Relaxed structures: F-43m ScAuSn(110) on F-43m Li2AgSb(110)

1 cell of ScAuSn(110) on 1 of Li2AgSb(110), with [1-10] along [1-10]; the film is strained by +2.1% and +2.1% in the plane and −1.4% along its normal. The learned potential PET-MAD placed the film on the substrate, for up to three pairs of terminations. DFT then relaxed up to 6 Å on each side of the interface, with the rest of the substrate held and the rest of the film rigid, and the same atoms of each slab alone.

The interface (10 Ag, 10 Au, 20 Li, 10 Sb, 10 Sc and 10 Sn atoms), relaxed in r2SCAN+rVV10:
70
Lattice="4.6549 0 0 0 6.583 0 0 0 57.6" pbc="T T F"
Sb 0.001 4.939 6.92
Li 2.329 3.525 7.017
Li 0.003 1.508 7.252
Ag 2.329 6.361 7.351
Sb 2.326 1.697 9.339
Ag 4.654 3.368 9.347
Li 0.003 6.456 9.37
Li 2.328 4.828 9.508
Ag 2.327 0 11.708
Li 0 1.646 11.708
Li 2.327 3.292 11.708
Sb 0 4.937 11.708
Li 0 0 14.035
Sb 2.327 1.646 14.035
Ag 0 3.292 14.035
Li 2.327 4.937 14.035
Ag 2.327 0 16.363
Li 0 1.646 16.363
Li 2.327 3.292 16.363
Sb 0 4.937 16.363
Li 0 0 18.69
Sb 2.327 1.646 18.69
Ag 0 3.292 18.69
Li 2.327 4.937 18.69
Ag 2.327 0 21.018
Li 0 1.646 21.018
Li 2.327 3.292 21.018
Sb 0 4.937 21.018
Li 0 0 23.345
Sb 2.327 1.646 23.345
Ag 0 3.292 23.345
Li 2.327 4.937 23.345
Li 4.619 1.663 25.629
Sb 4.614 4.94 25.611
Ag 2.283 0.002 25.727
Li 2.287 3.368 25.718
Li 4.59 6.456 27.864
Sb 2.26 1.678 28.016
Ag 4.585 3.403 27.958
Li 2.258 4.652 28.533
Sc 4.577 1.761 30.323
Sn 4.578 5.017 30.306
Au 2.25 0.084 30.357
Sc 2.246 5.021 32.547
Sn 2.247 1.779 32.56
Au 4.573 3.385 32.569
Au 2.243 0.101 34.797
Sc 4.573 1.732 34.797
Sn 4.571 5.062 34.798
Sn 2.244 1.77 37.047
Au 4.571 3.393 37.046
Sc 2.245 5.023 37.046
Au 2.243 0.101 39.295
Sc 4.573 1.732 39.295
Sn 4.571 5.062 39.295
Sn 2.244 1.77 41.544
Au 4.571 3.393 41.544
Sc 2.245 5.023 41.544
Au 2.243 0.101 43.793
Sc 4.573 1.732 43.792
Sn 4.571 5.062 43.793
Sn 2.244 1.77 46.042
Au 4.571 3.393 46.041
Sc 2.245 5.023 46.041
Au 2.247 0.137 48.275
Sc 4.574 1.715 48.299
Sn 4.575 5.087 48.292
Sc 2.25 4.953 50.409
Au 4.58 3.297 50.463
Sn 2.251 1.703 50.723

The strained slab of F-43m ScAuSn(110) alone (10 Au, 10 Sc and 10 Sn atoms), relaxed in r2SCAN+rVV10:
30
Lattice="4.6549 0 0 0 6.583 0 0 0 34.56" pbc="T T F"
Sn 4.562 4.949 7.003
Au 2.235 0.018 7.32
Sc 4.562 1.647 7.283
Sn 2.234 1.789 9.417
Au 4.561 3.376 9.435
Sc 2.233 4.981 9.414
Au 2.232 0.094 11.658
Sc 4.561 1.724 11.658
Sn 4.559 5.054 11.658
Sn 2.232 1.763 13.907
Au 4.559 3.385 13.906
Sc 2.233 5.016 13.906
Au 2.232 0.094 16.155
Sc 4.561 1.724 16.155
Sn 4.559 5.054 16.156
Sn 2.232 1.763 18.405
Au 4.559 3.385 18.404
Sc 2.233 5.016 18.404
Au 2.232 0.094 20.653
Sc 4.561 1.724 20.653
Sn 4.559 5.054 20.654
Sn 2.232 1.763 22.902
Au 4.559 3.385 22.902
Sc 2.233 5.016 22.902
Au 2.235 0.129 25.136
Sc 4.562 1.708 25.159
Sn 4.563 5.08 25.152
Au 4.568 3.289 27.323
Sc 2.238 4.946 27.269
Sn 2.239 1.696 27.583
